Relaxed crystal structures

SnGe2As3 (C2/m), relaxed in optB86b-vdW:
{"group": "C2/m", "cell": {"a": 16.083, "b": 3.912, "c": 9.65, "beta": 100.47}, "sites": [["Sn", "4i", 0.2501, 0, 0.2846], ["Ge", "4i", 0.1224, 0, 0.4259], ["Ge", "4i", 0.4322, 0, 0.9136], ["As", "4i", 0.154, 0, 0.0296], ["As", "4i", 0.138, 0, 0.6871], ["As", "4i", 0.4682, 0, 0.6699]]}

SnGe2Sb3 (C2/m), relaxed in optB86b-vdW:
{"group": "C2/m", "cell": {"a": 16.635, "b": 4.253, "c": 10.258, "beta": 98.53}, "sites": [["Sn", "4i", 0.2453, 0, 0.2874], ["Ge", "4i", 0.121, 0, 0.4234], ["Ge", "4i", 0.4354, 0, 0.9197], ["Sb", "4i", 0.1567, 0, 0.0266], ["Sb", "4i", 0.1394, 0, 0.6889], ["Sb", "4i", 0.4724, 0, 0.6688]]}

PbGe2As3 (C2/m), relaxed in optB86b-vdW:
{"group": "C2/m", "cell": {"a": 16.003, "b": 3.943, "c": 9.634, "beta": 98.57}, "sites": [["Pb", "4i", 0.2546, 0, 0.287], ["Ge", "4i", 0.1157, 0, 0.4305], ["Ge", "4i", 0.4319, 0, 0.9176], ["As", "4i", 0.1542, 0, 0.0246], ["As", "4i", 0.1238, 0, 0.6904], ["As", "4i", 0.4712, 0, 0.6727]]}

Ge2SiAs3 (C2/m), relaxed in optB86b-vdW:
{"group": "C2/m", "cell": {"a": 15.841, "b": 3.779, "c": 9.538, "beta": 102.13}, "sites": [["Ge", "4i", 0.0692, 0, 0.0893], ["Ge", "4i", 0.2576, 0, 0.7069], ["Si", "4i", 0.3724, 0, 0.5771], ["As", "4i", 0.0358, 0, 0.3355], ["As", "4i", 0.345, 0, 0.3204], ["As", "4i", 0.3393, 0, 0.9579]]}

SnSi2As3 (C2/m), relaxed in optB86b-vdW:
{"group": "C2/m", "cell": {"a": 16.589, "b": 3.798, "c": 9.709, "beta": 105.48}, "sites": [["Sn", "4i", 0.2457, 0, 0.294], ["Si", "4i", 0.1248, 0, 0.4189], ["Si", "4i", 0.4337, 0, 0.9167], ["As", "4i", 0.145, 0, 0.0299], ["As", "4i", 0.1419, 0, 0.6718], ["As", "4i", 0.4624, 0, 0.6834]]}

GeSi2As3 (C2/m), relaxed in optB86b-vdW:
{"group": "C2/m", "cell": {"a": 15.971, "b": 3.73, "c": 9.533, "beta": 104.45}, "sites": [["Ge", "4i", 0.2408, 0, 0.2944], ["Si", "4i", 0.1276, 0, 0.4195], ["Si", "4i", 0.4332, 0, 0.9125], ["As", "4i", 0.1525, 0, 0.0414], ["As", "4i", 0.1559, 0, 0.6781], ["As", "4i", 0.465, 0, 0.6757]]}

SiAs (C2/m), relaxed in optB86b-vdW:
{"group": "C2/m", "cell": {"a": 16.063, "b": 3.69, "c": 9.574, "beta": 105.9}, "sites": [["Si", "4i", 0.2384, 0, 0.2922], ["Si", "4i", 0.1314, 0, 0.4164], ["Si", "4i", 0.4333, 0, 0.9101], ["As", "4i", 0.1524, 0, 0.0448], ["As", "4i", 0.1629, 0, 0.6757], ["As", "4i", 0.4637, 0, 0.6756]]}

SiAs (C2/m), relaxed in r2SCAN:
{"group": "C2/m", "cell": {"a": 16.914, "b": 3.673, "c": 9.913, "beta": 109.8}, "sites": [["Si", "4i", 0.2341, 0, 0.2971], ["Si", "4i", 0.1343, 0, 0.4118], ["Si", "4i", 0.4343, 0, 0.9089], ["As", "4i", 0.1463, 0, 0.0525], ["As", "4i", 0.1713, 0, 0.6654], ["As", "4i", 0.4579, 0, 0.6825]]}

GeAs (C2/m), relaxed in r2SCAN:
{"group": "C2/m", "cell": {"a": 17.076, "b": 3.785, "c": 10.039, "beta": 107.52}, "sites": [["Ge", "4i", 0.2372, 0, 0.2935], ["Ge", "4i", 0.1327, 0, 0.4168], ["Ge", "4i", 0.4332, 0, 0.9085], ["As", "4i", 0.1496, 0, 0.0506], ["As", "4i", 0.1668, 0, 0.6725], ["As", "4i", 0.4597, 0, 0.678]]}
